Relaxed structures from a DFT study of MoCl5 adsorbed on Ru(0001), with a quarter layer of O in hcp hollows (2×2)

They can include metastable forms and reference structures, such as a clean host or a free molecule. Learned potentials proposed many of the starting structures, and made any amorphous part.

A slab (Cl5MoO4Ru64, net moment 1.5 μB), relaxed in r2SCAN+rVV10 with the first 32 atoms held:
74
Lattice="10.788 0 0 -5.394 9.3427 0 0 0 28" pbc="T T F"
Ru 0 1.557 5
Ru 2.697 1.557 5
Ru 5.394 1.557 5
Ru 8.091 1.557 5
Ru -1.349 3.893 5
Ru 1.349 3.893 5
Ru 4.045 3.893 5
Ru 6.743 3.893 5
Ru -2.697 6.229 5
Ru 0 6.229 5
Ru 2.697 6.229 5
Ru 5.394 6.229 5
Ru -4.045 8.564 5
Ru -1.349 8.564 5
Ru 1.349 8.564 5
Ru 4.045 8.564 5
Ru 1.349 0.779 7.126
Ru 4.045 0.779 7.126
Ru 6.743 0.779 7.126
Ru 9.44 0.779 7.126
Ru 0 3.114 7.126
Ru 2.697 3.114 7.126
Ru 5.394 3.114 7.126
Ru 8.091 3.114 7.126
Ru -1.349 5.45 7.126
Ru 1.349 5.45 7.126
Ru 4.045 5.45 7.126
Ru 6.743 5.45 7.126
Ru -2.697 7.786 7.126
Ru 0 7.786 7.126
Ru 2.697 7.786 7.126
Ru 5.394 7.786 7.126
Ru 8.081 1.54 9.245
Ru 0.011 1.564 9.21
Ru 5.399 1.551 9.236
Ru 1.329 3.912 9.249
Ru -2.684 6.22 9.216
Ru 2.695 6.235 9.246
Ru 4.028 8.565 9.237
Ru 2.71 1.53 9.264
Ru -1.331 3.892 9.259
Ru 4.069 3.898 9.273
Ru 6.728 3.906 9.275
Ru 0.011 6.21 9.274
Ru 5.407 6.207 9.27
Ru -4.02 8.565 9.257
Ru -1.372 8.579 9.276
Ru 1.364 8.577 9.268
Ru 1.436 0.708 11.33
Ru 9.395 0.748 11.259
Ru 2.677 3.112 11.289
Ru 8.113 3.101 11.313
Ru 5.384 3.214 11.345
Ru -1.287 5.414 11.332
Ru 4.159 5.391 11.336
Ru -0.018 7.773 11.271
Ru 5.397 7.801 11.301
Ru 3.947 0.736 11.357
Ru 6.777 0.739 11.376
Ru -0.003 3.199 11.367
Ru 1.274 5.412 11.397
Ru 6.675 5.402 11.354
Ru -2.69 7.874 11.354
Ru 2.688 7.872 11.353
O 2.78 6.24 12.43
O 5.323 1.599 12.476
O -2.684 6.237 12.48
O -0.029 1.444 12.604
Cl 1.494 3.815 13.319
Cl 8.256 2.912 13.743
Cl 5.28 7.958 13.737
Cl 1.948 8.938 13.698
Mo 9.439 0.745 13.877
Cl -0.194 1.395 15.743

A slab (Cl5MoO4Ru64, net moment 1.1 μB), relaxed in rev-vdW-DF2 with the first 32 atoms held:
74
Lattice="10.8452 0 0 -5.4226 9.3922 0 0 0 28.1484" pbc="T T F"
Ru 0 1.565 5.027
Ru 2.711 1.565 5.027
Ru 5.423 1.565 5.027
Ru 8.134 1.565 5.027
Ru -1.356 3.914 5.027
Ru 1.356 3.914 5.027
Ru 4.066 3.914 5.027
Ru 6.779 3.914 5.027
Ru -2.711 6.262 5.027
Ru 0 6.262 5.027
Ru 2.711 6.262 5.027
Ru 5.423 6.262 5.027
Ru -4.066 8.609 5.027
Ru -1.356 8.609 5.027
Ru 1.356 8.609 5.027
Ru 4.066 8.609 5.027
Ru 1.356 0.783 7.164
Ru 4.066 0.783 7.164
Ru 6.779 0.783 7.164
Ru 9.49 0.783 7.164
Ru 0 3.131 7.164
Ru 2.711 3.131 7.164
Ru 5.423 3.131 7.164
Ru 8.134 3.131 7.164
Ru -1.356 5.479 7.164
Ru 1.356 5.479 7.164
Ru 4.066 5.479 7.164
Ru 6.779 5.479 7.164
Ru -2.711 7.827 7.164
Ru 0 7.827 7.164
Ru 2.711 7.827 7.164
Ru 5.423 7.827 7.164
Ru 2.716 1.54 9.319
Ru 8.138 1.535 9.317
Ru 0.003 1.564 9.278
Ru 5.429 1.564 9.277
Ru -1.33 3.915 9.304
Ru 1.334 3.926 9.316
Ru 4.092 3.923 9.319
Ru 6.757 3.92 9.303
Ru 0.007 6.242 9.308
Ru 5.424 6.242 9.31
Ru -2.707 6.262 9.259
Ru 2.717 6.259 9.262
Ru -4.054 8.621 9.307
Ru -1.365 8.625 9.306
Ru 1.376 8.611 9.329
Ru 4.051 8.612 9.328
Ru 8.134 3.14 11.324
Ru 2.711 3.161 11.328
Ru 6.877 0.738 11.41
Ru 9.4 0.742 11.408
Ru 1.416 0.779 11.429
Ru 4.012 0.785 11.43
Ru -0.009 3.228 11.411
Ru 5.429 3.229 11.409
Ru -1.264 5.415 11.388
Ru 1.282 5.431 11.409
Ru 4.147 5.427 11.412
Ru 6.694 5.418 11.385
Ru -0.017 7.81 11.389
Ru 5.44 7.811 11.39
Ru -2.71 7.861 11.384
Ru 2.712 7.91 11.416
O -0.079 1.605 12.543
O 5.512 1.604 12.539
O 2.715 6.248 12.542
O -2.704 6.239 12.596
Cl 2.718 0.713 13.51
Cl -0.277 7.728 13.807
Cl 5.7 7.732 13.807
Mo -2.711 7.6 14.121
Cl -2.721 5.607 15.3
Cl -2.71 8.663 16.175

A slab (Cl5MoO4Ru64, net moment 1.4 μB), relaxed in vdW-DF2 with the first 32 atoms held:
74
Lattice="11.1785 0 0 -5.5893 9.6809 0 0 0 29.0136" pbc="T T F"
Ru 0 1.613 5.181
Ru 2.795 1.613 5.181
Ru 5.589 1.613 5.181
Ru 8.384 1.613 5.181
Ru -1.398 4.034 5.181
Ru 1.398 4.034 5.181
Ru 4.191 4.034 5.181
Ru 6.987 4.034 5.181
Ru -2.795 6.455 5.181
Ru 0 6.455 5.181
Ru 2.795 6.455 5.181
Ru 5.589 6.455 5.181
Ru -4.191 8.874 5.181
Ru -1.398 8.874 5.181
Ru 1.398 8.874 5.181
Ru 4.191 8.874 5.181
Ru 1.398 0.807 7.384
Ru 4.191 0.807 7.384
Ru 6.987 0.807 7.384
Ru 9.782 0.807 7.384
Ru 0 3.227 7.384
Ru 2.795 3.227 7.384
Ru 5.589 3.227 7.384
Ru 8.384 3.227 7.384
Ru -1.398 5.647 7.384
Ru 1.398 5.647 7.384
Ru 4.191 5.647 7.384
Ru 6.987 5.647 7.384
Ru -2.795 8.068 7.384
Ru 0 8.068 7.384
Ru 2.795 8.068 7.384
Ru 5.589 8.068 7.384
Ru -2.791 6.457 9.536
Ru 2.8 6.452 9.537
Ru 0.004 1.609 9.559
Ru 2.799 1.585 9.606
Ru 5.593 1.609 9.559
Ru 8.388 1.578 9.606
Ru -1.37 4.04 9.593
Ru 4.222 4.047 9.608
Ru 6.963 4.044 9.59
Ru 1.371 4.05 9.604
Ru 0.007 6.432 9.6
Ru 5.59 6.432 9.602
Ru -4.182 8.888 9.596
Ru -1.404 8.893 9.595
Ru 1.42 8.875 9.624
Ru 4.172 8.877 9.621
Ru 8.384 3.239 11.664
Ru 2.795 3.257 11.665
Ru -1.29 5.572 11.746
Ru 6.888 5.575 11.743
Ru -0.019 8.044 11.737
Ru 5.608 8.045 11.737
Ru -2.793 8.117 11.705
Ru 1.47 0.795 11.78
Ru 4.125 0.802 11.781
Ru 7.099 0.754 11.764
Ru 9.678 0.759 11.761
Ru -0.011 3.339 11.762
Ru 5.598 3.34 11.761
Ru 1.308 5.587 11.763
Ru 4.287 5.583 11.766
Ru 2.796 8.166 11.773
O -0.08 1.654 12.877
O 5.68 1.653 12.875
O 2.799 6.435 12.877
O -2.788 6.462 12.94
Cl 2.802 0.739 13.981
Cl -0.284 7.902 14.268
Cl 5.876 7.906 14.268
Mo -2.793 7.738 14.613
Cl -2.799 5.63 15.683
Cl -2.793 8.776 16.717

A slab (Cl5MoO4Ru64), relaxed in rev-vdW-DF2 with the first 32 atoms held:
74
Lattice="10.8452 0 0 -5.4226 9.3922 0 0 0 28.1484" pbc="T T F"
Ru 0 1.565 5.027
Ru 2.711 1.565 5.027
Ru 5.423 1.565 5.027
Ru 8.134 1.565 5.027
Ru -1.356 3.914 5.027
Ru 1.356 3.914 5.027
Ru 4.066 3.914 5.027
Ru 6.779 3.914 5.027
Ru -2.711 6.262 5.027
Ru 0 6.262 5.027
Ru 2.711 6.262 5.027
Ru 5.423 6.262 5.027
Ru -4.066 8.609 5.027
Ru -1.356 8.609 5.027
Ru 1.356 8.609 5.027
Ru 4.066 8.609 5.027
Ru 1.356 0.783 7.164
Ru 4.066 0.783 7.164
Ru 6.779 0.783 7.164
Ru 9.49 0.783 7.164
Ru 0 3.131 7.164
Ru 2.711 3.131 7.164
Ru 5.423 3.131 7.164
Ru 8.134 3.131 7.164
Ru -1.356 5.479 7.164
Ru 1.356 5.479 7.164
Ru 4.066 5.479 7.164
Ru 6.779 5.479 7.164
Ru -2.711 7.827 7.164
Ru 0 7.827 7.164
Ru 2.711 7.827 7.164
Ru 5.423 7.827 7.164
Ru 5.412 1.572 9.239
Ru 2.717 1.542 9.326
Ru 0.014 1.573 9.251
Ru 8.13 1.555 9.293
Ru -1.339 3.91 9.331
Ru 1.334 3.926 9.313
Ru 4.091 3.921 9.326
Ru 6.764 3.927 9.33
Ru 0.011 6.248 9.33
Ru 2.712 6.246 9.25
Ru 5.436 6.241 9.326
Ru -2.698 6.254 9.27
Ru -4.043 8.608 9.326
Ru -1.375 8.616 9.33
Ru 1.362 8.619 9.293
Ru 4.056 8.616 9.288
Ru 1.445 0.719 11.4
Ru 3.99 0.748 11.409
Ru 6.845 0.744 11.402
Ru 9.397 0.729 11.379
Ru 2.706 3.134 11.366
Ru 8.134 3.105 11.396
Ru -0.003 3.202 11.443
Ru 5.414 3.214 11.409
Ru -1.304 5.449 11.405
Ru 1.293 5.447 11.443
Ru 4.167 5.433 11.4
Ru 6.708 5.434 11.425
Ru 0.023 7.84 11.396
Ru 5.399 7.841 11.386
Ru -2.708 7.91 11.425
Ru 2.712 7.934 11.379
O 0.015 1.494 12.51
O 2.781 6.285 12.51
O 5.366 1.598 12.558
O -2.713 6.263 12.566
Cl 1.502 3.829 13.379
Mo 8.135 -0.001 13.611
Cl 8.143 2.424 13.733
Cl 0.617 8.173 13.733
Cl 4.818 8.176 13.737
Cl 2.714 9.391 15.931

A slab (Cl5MoO4Ru64), relaxed in vdW-DF2 with the first 32 atoms held:
74
Lattice="11.1785 0 0 -5.5893 9.6809 0 0 0 29.0136" pbc="T T F"
Ru 0 1.613 5.181
Ru 2.795 1.613 5.181
Ru 5.589 1.613 5.181
Ru 8.384 1.613 5.181
Ru -1.398 4.034 5.181
Ru 1.398 4.034 5.181
Ru 4.191 4.034 5.181
Ru 6.987 4.034 5.181
Ru -2.795 6.455 5.181
Ru 0 6.455 5.181
Ru 2.795 6.455 5.181
Ru 5.589 6.455 5.181
Ru -4.191 8.874 5.181
Ru -1.398 8.874 5.181
Ru 1.398 8.874 5.181
Ru 4.191 8.874 5.181
Ru 1.398 0.807 7.384
Ru 4.191 0.807 7.384
Ru 6.987 0.807 7.384
Ru 9.782 0.807 7.384
Ru 0 3.227 7.384
Ru 2.795 3.227 7.384
Ru 5.589 3.227 7.384
Ru 8.384 3.227 7.384
Ru -1.398 5.647 7.384
Ru 1.398 5.647 7.384
Ru 4.191 5.647 7.384
Ru 6.987 5.647 7.384
Ru -2.795 8.068 7.384
Ru 0 8.068 7.384
Ru 2.795 8.068 7.384
Ru 5.589 8.068 7.384
Ru 0.017 1.619 9.519
Ru 5.58 1.619 9.518
Ru 2.798 6.437 9.519
Ru -2.791 6.452 9.537
Ru 2.798 1.592 9.613
Ru 8.389 1.6 9.587
Ru -1.382 4.045 9.625
Ru 1.383 4.043 9.609
Ru 4.212 4.042 9.612
Ru 6.977 4.048 9.623
Ru -0.002 6.436 9.625
Ru 5.599 6.434 9.625
Ru -4.169 8.876 9.626
Ru -1.414 8.876 9.624
Ru 1.412 8.877 9.587
Ru 4.18 8.881 9.584
Ru 7.082 0.752 11.749
Ru 9.69 0.754 11.749
Ru 2.796 3.226 11.727
Ru 8.387 3.201 11.747
Ru 0.024 8.078 11.747
Ru 5.567 8.081 11.744
Ru 2.795 8.173 11.749
Ru 1.495 0.743 11.756
Ru 4.103 0.748 11.753
Ru -0.006 3.336 11.754
Ru 5.596 3.333 11.752
Ru -1.306 5.595 11.778
Ru 1.3 5.598 11.754
Ru 4.296 5.595 11.756
Ru 6.902 5.599 11.776
Ru -2.795 8.165 11.776
O 0.048 1.634 12.851
O 5.554 1.634 12.853
O 2.801 6.402 12.851
O -2.79 6.451 12.897
Mo 2.798 9.679 14.047
Cl 2.805 3.221 14.088
Cl 8.387 2.498 14.195
Cl 0.633 8.429 14.195
Cl 4.961 8.43 14.195
Cl 8.382 0.001 16.407
